Relaxed point defects in KGaO2 (Pbca)

Each is one defect in a periodic cell, named by the atoms that it adds and removes. Nearby atoms may have rearranged, and its site needn't be the most stable one. Unless it was free, the lattice is the bulk crystal's, which may come from another functional.

One interstitial K atom (Ga32K33O64, charge +1), loosely relaxed in r2SCAN:
129
Lattice="11.0153 0 0 0 11.0459 0 0 0 15.8149" pbc="T T T"
O 8.545 8.953 0.074
O 3.076 8.868 0.176
O 10.179 3.143 0.401
O 4.848 2.944 0.643
Ga 6.716 2.889 0.708
Ga 0.886 2.889 0.924
K 4.044 5.559 0.884
K 9.585 5.665 0.92
K 4.112 0.094 0.991
Ga 1.515 8.387 1.017
Ga 7.073 8.377 1.023
K 9.611 0.251 1.065
O 1.585 4.536 1.431
O 7.199 4.463 1.55
O 0.807 9.975 1.67
O 7.25 1.526 1.819
O 6.259 9.827 1.833
O 0.769 1.796 2.431
O 7.616 7.271 2.4
O 1.783 7.318 2.496
K 3.048 2.849 2.842
K 4.287 8.329 2.831
Ga 6.978 0.069 2.917
Ga 1.318 5.59 2.928
Ga 6.944 5.668 2.93
K 9.991 8.337 2.9
Ga 1.258 0.101 3.006
K 9.28 2.956 2.982
O 5.13 5.629 3.32
K 5.74 3.022 3.378
O 10.573 5.371 3.411
O 3.06 10.873 3.394
O 8.625 10.608 3.55
O 2.4 5.025 4.327
O 5.888 0.494 4.356
O 7.823 5.034 4.446
O 0.376 10.931 4.612
Ga 4.079 5.627 4.844
K 7.252 8.519 4.814
Ga 4.105 0.268 4.853
Ga 9.555 5.559 4.927
K 1.672 8.573 4.906
Ga 9.604 0.09 5.029
K 0.931 2.797 5.132
O 3.525 1.948 5.368
O 3.999 7.359 5.449
O 9.178 1.827 5.522
O 9.651 7.32 5.455
K 6.801 2.807 5.827
O 4.703 4.525 6.192
O 10.129 4.502 6.332
O 3.958 10.18 6.285
O 9.171 10.055 6.447
K 1.402 5.772 6.741
Ga 3.909 2.968 6.854
K 6.982 5.773 6.913
Ga 9.838 8.406 6.931
Ga 4.38 8.463 6.859
K 1.484 0.081 7.035
Ga 9.522 2.884 7.008
K 6.773 11.01 6.979
O 6.175 8.465 7.304
O 0.608 8.599 7.382
O 2.401 3.43 7.786
O 5.205 2.179 7.923
O 8.034 3.397 7.994
O 10.749 2.062 8.068
O 8.873 7.907 8.421
O 3.412 8.175 8.393
K 4.02 5.519 8.778
K 9.706 5.426 8.894
Ga 7.093 8.095 8.88
Ga 1.623 8.158 8.863
Ga 1.232 2.624 8.971
Ga 6.669 2.618 8.984
K 9.66 10.818 8.977
K 4.22 10.872 8.951
O 1.123 6.441 9.3
O 6.388 6.484 9.425
O 7.349 0.989 9.523
O 1.982 1.041 9.594
O 6.935 9.2 10.33
O 0.867 3.705 10.411
O 6.234 3.71 10.38
O 1.421 9.203 10.353
K 3.755 2.743 10.816
K 9.331 2.696 10.767
Ga 1.348 5.445 10.835
Ga 6.768 5.417 10.869
K 4.445 8.048 10.916
K 9.967 8.088 10.88
Ga 1.375 10.949 10.924
Ga 6.835 10.937 10.914
O 3.124 5.584 11.298
O 8.554 5.609 11.268
O 5.106 0.358 11.384
O 10.667 0.408 11.376
O 0.303 6.074 12.212
O 7.859 0.083 12.423
O 5.809 5.867 12.385
O 2.362 0.014 12.481
K 6.315 2.496 12.714
Ga 9.645 5.483 12.742
K 1.117 2.466 12.848
Ga 9.649 10.953 12.833
Ga 4.08 5.423 12.859
K 1.678 8.242 12.948
K 7.176 8.229 12.924
Ga 4.154 10.916 12.894
O 9.824 3.733 13.244
O 10.137 9.238 13.318
O 4.669 9.209 13.391
O 3.839 3.697 13.488
O 9.09 6.554 14.146
O 3.531 6.555 14.203
O 4.54 0.973 14.319
O 9.938 0.964 14.31
Ga 9.351 2.674 14.647
K 1.211 5.312 14.662
K 6.826 5.407 14.75
Ga 4.295 8.123 14.828
Ga 9.783 8.164 14.767
Ga 3.828 2.56 14.93
O 7.53 2.762 14.917
K 1.27 10.839 14.896
K 6.971 11.04 14.95
O 2.08 2.268 15.479
O 0.31 7.673 15.651
O 5.798 7.602 15.767

One interstitial Ga atom (Ga33K32O64, charge +3), loosely relaxed in r2SCAN:
129
Lattice="11.0153 0 0 0 11.0459 0 0 0 15.8149" pbc="T T T"
O 4.82 3.298 0.167
O 10.441 3.381 0.307
O 3.296 8.639 0.367
O 8.725 8.79 0.368
Ga 1.086 3.034 0.938
K 9.652 0.194 0.97
Ga 6.595 2.962 0.996
K 4.06 0.086 1.06
K 9.5 5.86 1.104
Ga 1.609 8.429 1.092
Ga 7.054 8.42 1.054
O 2.12 4.657 1.358
O 7.25 4.585 1.5
K 4.474 6.447 1.646
O 6.334 10.021 1.622
O 0.973 10.104 1.564
O 1.185 1.933 2.34
O 6.318 1.842 2.394
O 7.092 7.335 2.552
O 1.908 7.403 2.59
Ga 6.81 0.145 2.982
Ga 1.37 0.175 2.978
K 9.28 2.921 2.955
Ga 1.54 5.663 3.002
K 9.924 8.579 2.95
K 3.802 2.85 3.059
Ga 6.975 5.553 3.062
O 10.825 5.182 3.314
K 4.488 8.779 3.271
O 8.598 10.949 3.334
O 3.114 10.967 3.453
O 5.299 5.031 3.589
O 2.538 5.134 4.428
O 8.105 5.16 4.428
O 5.864 10.885 4.538
O 0.32 10.982 4.451
Ga 9.552 0.161 4.905
Ga 9.842 5.569 4.884
Ga 4.098 0.169 5.008
Ga 4.251 5.533 5.023
K 1.098 2.877 5.072
K 6.549 2.889 5.072
K 1.646 8.549 5.06
K 7.197 8.465 5.098
O 10.187 7.325 5.327
O 9.109 1.86 5.442
O 4.605 7.294 5.433
O 3.674 1.87 5.504
O 9.151 9.997 6.228
O 10.251 4.482 6.307
O 3.604 9.979 6.269
O 4.673 4.513 6.478
Ga 9.875 8.391 6.818
K 1.337 0.206 6.937
Ga 9.442 2.918 6.907
K 1.503 5.726 6.904
K 6.979 5.697 6.894
Ga 4.361 8.399 6.895
K 6.932 0.237 6.994
Ga 3.943 2.9 6.993
O 0.45 8.845 7.634
O 5.964 8.907 7.644
O 2.33 3.352 7.739
O 7.864 3.363 7.76
O 8.678 7.65 7.993
O 10.587 2.152 8.127
O 5.103 2.095 8.167
O 3.223 7.738 8.171
Ga 1.164 2.605 8.933
K 9.622 5.352 8.856
Ga 1.581 8.144 8.902
Ga 7.119 8.139 8.858
K 4.146 10.759 8.857
K 9.664 10.811 8.88
Ga 6.67 2.65 8.963
K 4.023 5.311 8.977
O 0.905 6.512 9.444
O 6.303 6.58 9.43
O 1.885 0.989 9.497
O 7.406 1.082 9.643
O 7.503 9.206 10.307
O 0.924 3.68 10.408
O 6.298 3.763 10.388
O 1.744 9.193 10.411
K 3.876 2.376 10.691
K 9.372 2.647 10.687
K 4.402 8.056 10.705
Ga 6.736 5.492 10.84
K 9.981 8.125 10.794
Ga 1.27 5.421 10.868
Ga 1.401 10.939 10.89
Ga 6.977 10.863 10.903
O 8.489 5.835 11.265
O 10.674 0.313 11.357
O 5.175 10.963 11.356
O 2.977 5.793 11.512
O 0.205 5.846 12.302
O 2.421 0.225 12.421
O 5.782 5.895 12.404
O 7.887 0.09 12.495
K 6.732 2.523 12.702
K 0.953 2.562 12.77
Ga 4.126 5.274 12.803
Ga 9.477 5.488 12.75
K 1.622 8.051 12.833
Ga 4.105 10.638 12.797
K 7.191 8.169 12.852
Ga 9.68 10.969 12.856
O 4.105 3.452 13.116
O 9.229 3.729 13.278
O 4.216 8.834 13.28
O 10.157 9.269 13.411
O 4.518 0.61 14.337
O 10.107 1.065 14.281
O 9.164 6.545 14.252
Ga 4.021 2.303 14.491
K 6.889 5.289 14.736
K 0.721 5.429 14.731
O 3.7 5.936 14.652
Ga 9.34 2.674 14.772
Ga 9.835 8.175 14.842
K 1.327 10.707 14.76
Ga 4.327 7.946 14.86
K 6.99 10.854 14.929
O 2.299 2.921 15.212
O 7.625 2.356 15.416
O 6.023 7.712 15.484
O 0.453 7.782 15.645
Ga 3.339 4.445 15.737

One interstitial Ga atom (Ga33K32O64, charge +1), loosely relaxed in r2SCAN:
129
Lattice="11.0153 0 0 0 11.0459 0 0 0 15.8149" pbc="T T T"
O 4.936 3.42 0.109
O 3.164 8.806 0.135
O 10.424 3.457 0.157
O 8.695 8.882 0.277
K 4.052 0.036 0.932
K 9.528 0.239 1.032
Ga 0.905 2.892 0.985
Ga 6.614 2.979 0.957
K 9.582 5.821 0.984
K 4.208 5.993 1.009
Ga 1.586 8.381 0.985
Ga 7.067 8.466 1.045
Ga 3.438 3.02 1.461
O 1.894 4.441 1.526
O 7.295 4.604 1.479
O 0.864 9.992 1.535
O 6.309 10.049 1.674
O 0.598 1.722 2.342
O 1.961 7.299 2.434
O 6.669 1.918 2.456
O 7.28 7.395 2.525
Ga 1.275 0.076 2.936
K 9.219 3.001 2.888
K 9.926 8.493 2.86
Ga 6.781 0.158 3.033
Ga 1.495 5.602 2.977
Ga 6.921 5.636 2.968
K 4.434 8.461 3.043
O 5.155 5.305 3.365
O 10.739 5.264 3.35
O 3.042 10.837 3.395
O 8.505 10.762 3.502
K 4.628 2.699 3.965
O 7.984 5.216 4.423
O 2.431 5.316 4.539
O 0.317 10.711 4.451
O 5.726 0.079 4.571
K 1.062 2.899 4.847
Ga 9.609 0.086 4.936
Ga 4.218 5.56 4.933
Ga 9.737 5.622 4.878
Ga 3.912 0.016 5.01
K 1.607 8.372 4.989
K 7.223 8.526 5.023
K 7.023 2.907 5.276
O 10.027 7.385 5.331
O 9.411 1.862 5.406
O 4.761 7.211 5.527
O 3.28 1.569 5.813
O 4.718 4.277 6.185
O 10.216 4.534 6.294
O 3.51 9.799 6.255
O 9.155 10.059 6.365
K 1.253 0.156 6.95
Ga 9.577 2.913 6.917
K 6.931 5.736 6.886
Ga 4.352 8.316 6.939
Ga 9.858 8.414 6.856
K 6.878 0.162 6.999
Ga 3.888 2.825 7.013
K 1.431 5.717 6.982
O 0.478 8.775 7.616
O 7.941 3.325 7.699
O 5.921 8.896 7.716
O 2.449 3.486 7.938
O 5.175 2.116 8.118
O 8.685 7.683 8.06
O 10.666 2.167 8.165
O 3.21 7.632 8.203
K 4.114 10.805 8.811
Ga 6.754 2.614 8.926
K 4.174 5.298 8.904
K 9.579 5.345 8.881
Ga 1.583 8.118 8.933
Ga 7.119 8.15 8.905
K 9.731 10.812 8.918
Ga 1.212 2.646 9.004
O 6.378 6.55 9.447
O 1.936 1.029 9.529
O 7.5 1.034 9.528
O 0.785 6.559 9.512
O 6.453 3.72 10.358
O 1.811 9.227 10.389
O 7.424 9.223 10.366
O 0.842 3.714 10.45
K 3.88 2.574 10.696
K 4.447 8.123 10.731
K 9.354 2.622 10.765
K 9.973 8.148 10.848
Ga 1.279 5.451 10.896
Ga 6.84 5.459 10.858
Ga 6.983 10.94 10.88
Ga 1.446 10.961 10.912
O 5.197 0.224 11.246
O 10.703 0.288 11.349
O 3.046 5.836 11.263
O 8.585 5.846 11.288
O 7.922 0.189 12.45
O 2.434 0.258 12.436
O 0.313 5.804 12.436
O 5.812 5.782 12.354
Ga 4.048 5.445 12.75
K 6.595 2.576 12.801
Ga 9.553 5.48 12.814
Ga 4.205 10.923 12.76
K 0.984 2.609 12.853
K 1.698 8.12 12.911
K 7.194 8.143 12.867
Ga 9.702 10.971 12.859
O 3.622 3.672 13.142
O 9.136 3.726 13.236
O 4.584 9.185 13.237
O 10.174 9.265 13.387
O 4.638 0.984 14.196
O 3.647 6.49 14.215
O 9.063 6.59 14.208
O 10.116 1.068 14.267
Ga 3.896 2.599 14.562
Ga 9.311 2.669 14.72
Ga 4.349 8.133 14.716
K 1.34 5.321 14.801
K 6.803 5.374 14.753
Ga 9.831 8.162 14.817
K 1.373 10.857 14.829
K 6.904 10.833 14.854
O 7.648 2.29 15.421
O 5.967 7.801 15.54
O 2.323 2.357 15.615
O 0.39 7.633 15.629

One interstitial Ga atom (Ga33K32O64, charge +2, atomic moments summing to 0.8 μB), loosely relaxed in r2SCAN:
129
Lattice="11.0153 0 0 0 11.0459 0 0 0 15.8149" pbc="T T T"
Ga 3.49 4.496 0.123
O 4.901 3.056 0.205
O 10.456 3.385 0.279
O 3.248 8.684 0.281
O 8.707 8.806 0.352
K 4.076 0.086 1.015
K 9.63 0.208 0.978
Ga 6.64 2.903 1.003
Ga 1.09 3.027 0.951
Ga 7.042 8.425 1.046
K 9.535 5.819 1.068
Ga 1.603 8.427 1.073
O 7.299 4.54 1.504
O 1.99 4.622 1.483
O 6.33 10.024 1.65
O 0.966 10.099 1.558
K 4.442 6.63 1.715
O 1.052 1.902 2.356
O 6.469 1.859 2.486
O 7.08 7.322 2.531
O 1.885 7.427 2.597
K 9.29 2.939 2.929
K 9.959 8.52 2.902
Ga 6.843 0.127 3.013
Ga 1.358 0.166 2.974
K 3.818 2.849 3.023
Ga 6.948 5.534 3.03
Ga 1.51 5.674 3.02
K 4.482 8.85 3.344
O 3.127 0 3.424
O 10.777 5.245 3.355
O 8.612 10.827 3.378
O 5.265 5.03 3.564
O 8.051 5.19 4.444
O 2.497 5.21 4.49
O 0.345 10.908 4.469
O 5.858 10.906 4.561
Ga 9.582 0.125 4.916
Ga 9.79 5.595 4.901
Ga 4.086 0.2 5.005
K 1.079 2.908 5.034
Ga 4.243 5.539 5.013
K 6.566 2.903 5.078
K 1.623 8.5 5.078
K 7.246 8.459 5.058
O 9.166 1.851 5.405
O 4.66 7.287 5.44
O 10.119 7.354 5.35
O 3.624 1.883 5.516
O 3.6 9.967 6.233
O 10.219 4.498 6.316
O 9.155 10.023 6.287
O 4.676 4.51 6.467
K 1.339 0.212 6.928
Ga 9.441 2.909 6.884
K 1.468 5.723 6.921
K 6.974 5.713 6.897
Ga 4.375 8.401 6.881
Ga 9.868 8.407 6.851
K 6.932 0.231 6.985
Ga 3.932 2.91 6.998
O 0.463 8.847 7.631
O 7.839 3.33 7.701
O 5.971 8.905 7.651
O 2.337 3.377 7.778
O 10.581 2.154 8.115
O 8.701 7.663 8.052
O 5.096 2.088 8.158
O 3.224 7.737 8.151
K 4.134 10.752 8.849
Ga 1.15 2.608 8.938
Ga 6.677 2.627 8.942
K 9.608 5.323 8.869
Ga 1.586 8.14 8.9
Ga 7.118 8.139 8.876
K 9.67 10.811 8.889
K 4.044 5.32 8.956
O 0.888 6.517 9.441
O 6.32 6.565 9.425
O 1.879 0.991 9.482
O 7.417 1.058 9.606
O 7.475 9.199 10.335
O 0.864 3.68 10.407
O 6.347 3.739 10.371
O 1.769 9.193 10.401
K 3.875 2.406 10.676
K 9.349 2.622 10.725
K 4.411 8.04 10.703
Ga 6.76 5.475 10.839
K 9.973 8.115 10.804
Ga 1.262 5.417 10.862
Ga 1.398 10.938 10.876
Ga 6.975 10.875 10.901
O 10.665 0.281 11.335
O 8.513 5.817 11.265
O 5.172 11.019 11.321
O 2.993 5.748 11.428
O 0.217 5.849 12.312
O 2.405 0.234 12.396
O 5.788 5.877 12.371
O 7.898 0.12 12.483
K 6.712 2.534 12.747
K 0.995 2.581 12.801
Ga 4.109 5.283 12.787
Ga 9.489 5.471 12.767
K 1.637 8.055 12.838
Ga 4.101 10.664 12.764
K 7.178 8.149 12.864
Ga 9.689 10.96 12.856
O 4.122 3.449 13.089
O 4.247 8.871 13.227
O 9.222 3.711 13.272
O 10.145 9.25 13.401
O 9.133 6.537 14.248
O 4.493 0.623 14.291
O 10.158 1.058 14.257
Ga 4.009 2.33 14.498
O 3.651 6.072 14.488
K 0.851 5.424 14.74
Ga 9.37 2.655 14.768
K 6.819 5.314 14.778
Ga 4.292 7.922 14.793
Ga 9.818 8.16 14.839
K 1.369 10.725 14.769
K 6.939 10.819 14.901
O 2.352 2.964 15.283
O 7.696 2.264 15.454
O 6.001 7.778 15.462
O 0.411 7.755 15.67

O in place of one K atom (Ga32K31O65, charge +1), loosely relaxed in r2SCAN:
128
Lattice="11.0153 0 0 0 11.0459 0 0 0 15.8149" pbc="T T T"
O 8.688 8.856 0.224
O 4.991 3.203 0.428
O 10.399 3.309 0.38
K 9.608 5.763 0.983
Ga 7.071 8.441 1.006
Ga 1.557 8.474 0.995
K 9.543 0.261 1.075
Ga 6.712 2.918 1.052
Ga 1.056 2.953 1.065
K 4.202 5.706 1.071
O 6.398 10.105 1.525
O 1.894 4.49 1.636
O 7.355 4.579 1.552
O 0.775 9.996 1.622
O 2.05 7.355 2.354
O 0.879 1.809 2.476
O 7.246 7.402 2.505
O 6.74 1.896 2.56
K 3.836 2.625 2.817
K 4.436 8.669 2.81
K 9.91 8.417 2.934
Ga 1.29 0.085 2.99
Ga 6.808 0.121 2.996
K 9.328 3.045 3.009
Ga 6.921 5.641 3.002
Ga 1.478 5.681 2.971
O 10.702 5.483 3.35
O 3.025 10.809 3.446
O 5.197 5.181 3.45
O 8.528 10.648 3.454
O 7.975 5.345 4.49
O 2.394 5.405 4.54
O 0.283 10.788 4.506
O 5.78 10.823 4.479
Ga 9.537 0.062 4.939
Ga 4.186 5.637 4.92
Ga 9.74 5.672 4.923
Ga 4.026 0.098 4.951
K 1.139 2.968 4.989
K 6.544 2.996 5.023
K 1.723 8.452 4.979
K 7.182 8.483 5.021
O 3.67 1.848 5.432
O 9.114 1.799 5.406
O 4.6 7.389 5.376
O 10.16 7.373 5.494
O 10.191 4.469 6.248
O 4.619 4.542 6.347
O 3.608 10.045 6.369
O 9.111 10.037 6.38
K 1.335 0.228 6.926
K 6.831 0.232 6.902
Ga 3.911 2.922 6.901
Ga 9.428 2.889 6.856
K 6.923 5.757 6.916
Ga 4.359 8.429 6.876
Ga 9.869 8.452 6.949
K 1.41 5.755 6.965
O 5.986 8.85 7.645
O 2.298 3.349 7.691
O 7.831 3.354 7.668
O 0.45 8.916 7.77
O 10.572 2.163 8.109
O 3.232 7.711 8.15
O 5.049 2.212 8.16
O 8.744 7.724 8.214
Ga 1.15 2.623 8.926
Ga 6.68 2.633 8.91
K 4.104 5.298 8.868
K 9.656 5.305 8.868
Ga 7.099 8.148 8.928
K 4.225 10.827 8.934
K 9.66 10.856 8.908
Ga 1.639 8.18 8.958
O 7.371 1.011 9.489
O 1.934 1.051 9.543
O 6.376 6.531 9.479
O 0.926 6.576 9.553
O 0.803 3.716 10.367
O 6.467 3.692 10.397
O 1.958 9.239 10.444
O 7.248 9.219 10.424
K 3.845 2.642 10.768
K 9.319 2.587 10.772
K 4.422 7.899 10.762
K 9.96 8.115 10.776
Ga 1.314 5.405 10.916
Ga 6.847 5.43 10.879
Ga 1.467 10.956 10.908
Ga 6.967 10.968 10.914
O 10.733 0.26 11.345
O 3.109 5.491 11.346
O 8.609 5.779 11.306
O 5.241 0.402 11.462
O 7.977 0.259 12.413
O 0.357 5.793 12.445
O 5.85 5.764 12.408
O 2.434 0.212 12.49
Ga 4.155 10.744 12.719
K 1.017 2.589 12.844
Ga 9.603 5.43 12.824
K 6.633 2.62 12.85
Ga 4.127 5.303 12.864
K 7.247 8.087 12.876
Ga 9.732 10.954 12.86
K 1.642 8.143 12.979
O 4.659 9.067 13.174
O 9.293 3.673 13.296
O 10.08 9.196 13.307
O 4.002 3.497 13.382
O 3.619 6.441 14.247
O 9.122 6.524 14.239
O 10.121 1.002 14.296
O 4.299 0.651 14.573
Ga 4.368 8.082 14.708
Ga 9.394 2.631 14.807
K 6.852 5.285 14.823
Ga 9.835 8.143 14.788
K 6.981 10.859 14.837
K 1.292 5.308 14.884
Ga 3.813 2.693 15.005
K 1.436 11.021 15.003
O 7.678 2.313 15.424
O 2.08 2.478 15.411
O 0.43 7.697 15.589
O 5.903 7.693 15.609
O 4.356 10.786 15.607
O 3.054 8.981 15.717

O in place of one K atom (Ga32K31O65, charge -1), loosely relaxed in r2SCAN:
128
Lattice="11.0153 0 0 0 11.0459 0 0 0 15.8149" pbc="T T T"
O 10.508 3.538 0.102
O 3.078 8.797 0.146
O 5.076 3.349 0.239
O 8.646 8.831 0.154
K 9.461 0.189 0.897
Ga 1.042 2.983 0.936
Ga 6.709 2.915 0.97
K 4.121 5.698 0.983
K 9.609 5.805 0.966
Ga 1.499 8.367 0.968
Ga 7.093 8.422 1.048
O 7.39 4.549 1.525
O 0.643 9.9 1.549
O 1.914 4.423 1.69
O 6.391 10.019 1.65
O 0.501 1.786 2.211
O 6.666 1.901 2.502
O 1.815 7.33 2.459
O 7.39 7.34 2.508
K 4.385 8.518 2.597
O 2.988 0.311 2.677
K 3.955 2.791 2.728
Ga 1.118 0.143 2.76
K 9.231 2.974 2.907
K 9.926 8.389 2.919
Ga 6.85 0.133 2.982
Ga 1.434 5.614 3.002
Ga 6.948 5.605 2.97
O 5.184 5.26 3.389
O 10.672 5.285 3.372
O 8.604 10.722 3.408
O 3.106 10.362 3.803
O 0.378 10.934 4.432
O 7.942 5.227 4.493
O 2.407 5.33 4.545
O 5.946 11.003 4.593
K 1.092 2.888 4.821
Ga 9.61 0.099 4.883
Ga 4.193 5.629 4.898
Ga 9.708 5.583 4.911
K 7.182 8.531 4.941
K 6.566 2.894 5.033
K 1.73 8.435 4.98
Ga 4.197 0.102 5.093
O 3.644 1.831 5.397
O 9.142 1.808 5.418
O 10.083 7.317 5.431
O 4.572 7.384 5.377
O 4.663 4.521 6.314
O 10.217 4.457 6.285
O 9.223 10.031 6.311
O 3.723 10.054 6.487
K 1.38 0.208 6.878
Ga 3.936 2.908 6.866
Ga 9.459 2.876 6.876
K 1.439 5.714 6.937
K 6.942 5.752 6.891
Ga 4.415 8.391 6.91
Ga 9.923 8.421 6.888
K 6.978 0.187 6.996
O 0.57 8.817 7.597
O 6.094 8.781 7.578
O 2.35 3.329 7.703
O 7.875 3.351 7.716
O 5.122 2.148 8.069
O 10.604 2.135 8.116
O 3.308 7.698 8.212
O 8.839 7.778 8.233
K 9.643 5.315 8.839
Ga 1.184 2.597 8.925
Ga 6.693 2.619 8.931
K 4.141 5.282 8.892
Ga 1.652 8.127 8.921
Ga 7.164 8.133 8.926
K 9.712 10.795 8.901
K 4.217 10.815 8.961
O 6.411 6.526 9.436
O 1.921 0.998 9.508
O 7.439 1.029 9.549
O 0.881 6.535 9.473
O 0.905 3.688 10.38
O 6.37 3.704 10.38
O 1.832 9.193 10.408
O 7.31 9.213 10.409
K 3.831 2.593 10.792
K 9.359 2.595 10.768
K 4.478 8.064 10.839
K 9.986 8.089 10.835
Ga 1.316 5.426 10.884
Ga 6.848 5.432 10.861
Ga 1.43 10.93 10.906
Ga 6.974 10.952 10.95
O 8.628 5.719 11.226
O 10.676 0.233 11.309
O 3.092 5.716 11.282
O 5.205 0.274 11.354
O 5.852 5.872 12.348
O 2.403 0.176 12.44
O 0.324 5.777 12.401
O 7.942 0.179 12.498
Ga 4.111 5.419 12.797
Ga 9.565 5.407 12.792
Ga 4.179 10.935 12.847
K 6.554 2.548 12.911
K 1.096 2.567 12.89
Ga 9.739 10.947 12.882
K 1.685 8.179 12.996
K 7.201 8.2 12.961
O 9.158 3.656 13.217
O 3.881 3.656 13.262
O 4.621 9.2 13.322
O 10.12 9.192 13.308
O 9.042 6.534 14.15
O 10.247 1.044 14.24
O 3.639 6.514 14.199
O 4.555 1.001 14.251
Ga 9.429 2.643 14.732
Ga 3.928 2.625 14.814
K 1.389 5.274 14.795
K 6.785 5.33 14.797
Ga 4.321 8.137 14.799
Ga 9.824 8.106 14.756
K 6.697 10.852 14.961
K 1.765 11.019 15.097
O 2.192 2.513 15.395
O 7.796 2.204 15.481
O 0.369 7.574 15.569
O 5.877 7.688 15.685

O in place of one K atom (Ga32K31O65, charge -3), loosely relaxed in r2SCAN:
128
Lattice="11.0153 0 0 0 11.0459 0 0 0 15.8149" pbc="T T T"
O 3.213 8.893 0.24
O 8.7 8.961 0.155
O 10.692 3.226 0.295
Ga 6.827 2.873 0.876
K 9.591 0.355 1.049
K 9.842 5.581 1.003
Ga 7.156 8.422 1.02
Ga 1.578 8.495 1.009
K 4.019 5.12 1.078
K 4.087 0.46 1.246
Ga 1.459 2.904 1.29
O 1.509 4.825 1.481
O 0.827 10.09 1.533
O 7.39 4.498 1.582
O 6.308 9.941 1.644
O 6.787 1.724 2.296
O 3.009 2.608 2.289
O 7.569 7.343 2.436
O 0.438 1.704 2.455
O 1.716 7.549 2.572
K 4.383 8.36 2.808
K 10.039 8.444 2.905
Ga 6.847 0.032 2.987
Ga 1.236 0.145 2.991
Ga 7.005 5.666 2.965
Ga 1.413 5.782 2.999
K 9.214 2.986 3.096
O 5.201 5.606 3.335
O 10.702 5.334 3.511
O 2.924 10.59 3.514
O 8.54 10.608 3.509
K 5.019 2.899 3.786
O 7.927 5.358 4.53
O 2.443 5.605 4.536
O 5.733 10.919 4.455
K 1.413 3.021 4.573
O 0.289 10.71 4.551
Ga 3.957 0.027 4.941
Ga 4.236 5.727 4.899
Ga 9.566 0.034 4.969
Ga 9.689 5.64 4.984
K 7.237 8.455 4.971
K 1.698 8.473 5.068
O 9.138 1.743 5.516
O 4.813 7.356 5.542
O 10.128 7.366 5.489
O 3.488 1.663 5.673
O 4.614 4.45 6.19
O 10.151 4.493 6.358
O 3.594 9.97 6.384
O 9.057 10.006 6.401
K 6.846 0.451 6.778
K 1.336 0.288 6.909
Ga 3.928 2.905 6.933
Ga 9.465 2.875 6.909
K 6.906 5.546 6.898
K 1.396 5.695 6.918
Ga 9.852 8.434 6.943
Ga 4.409 8.431 6.958
O 0.436 8.921 7.744
O 2.4 3.436 7.837
O 5.958 8.986 7.803
O 7.962 3.343 7.892
O 3.224 7.65 8.141
O 10.636 2.167 8.164
O 5.097 2.296 8.226
O 8.724 7.669 8.182
K 4.125 5.297 8.891
K 9.624 5.292 8.921
Ga 1.623 8.14 8.915
Ga 7.117 8.135 8.947
K 4.211 10.899 8.855
K 9.627 10.854 8.866
Ga 1.198 2.647 8.977
Ga 6.723 2.627 9.021
O 7.374 0.976 9.547
O 0.873 6.538 9.455
O 6.38 6.508 9.464
O 1.94 1.044 9.556
O 0.875 3.737 10.431
O 1.917 9.19 10.394
O 6.474 3.684 10.512
O 7.391 9.159 10.459
K 3.905 2.535 10.777
K 9.354 2.56 10.821
K 4.485 8.112 10.806
K 10 8.112 10.791
Ga 1.334 5.476 10.894
Ga 6.841 5.456 10.918
Ga 1.451 10.907 10.893
Ga 6.955 10.891 10.944
O 10.675 0.144 11.248
O 5.168 0.122 11.335
O 3.103 5.791 11.31
O 8.604 5.79 11.332
O 2.4 0.147 12.445
O 0.335 5.923 12.372
O 5.843 5.893 12.403
O 7.941 0.198 12.463
Ga 4.104 5.418 12.834
Ga 9.625 5.454 12.841
Ga 9.733 10.898 12.829
K 1.141 2.568 12.862
Ga 4.168 10.84 12.864
K 6.641 2.591 13.042
K 1.725 8.176 13.022
K 7.235 8.162 13
O 3.868 3.62 13.14
O 9.417 3.675 13.268
O 4.542 9.09 13.326
O 10.06 9.137 13.265
O 10.287 0.982 14.148
O 4.563 0.902 14.271
O 3.641 6.428 14.314
O 9.139 6.514 14.273
Ga 3.951 2.611 14.705
Ga 9.639 2.613 14.794
K 1.292 5.194 14.788
Ga 9.87 8.142 14.808
K 6.851 5.382 14.861
Ga 4.341 8.064 14.867
K 6.876 10.866 14.934
K 1.564 0.037 14.995
O 2.256 2.57 15.338
O 7.952 2.193 15.412
O 0.482 7.73 15.548
O 6.003 7.723 15.58
O 5.36 3.29 15.667
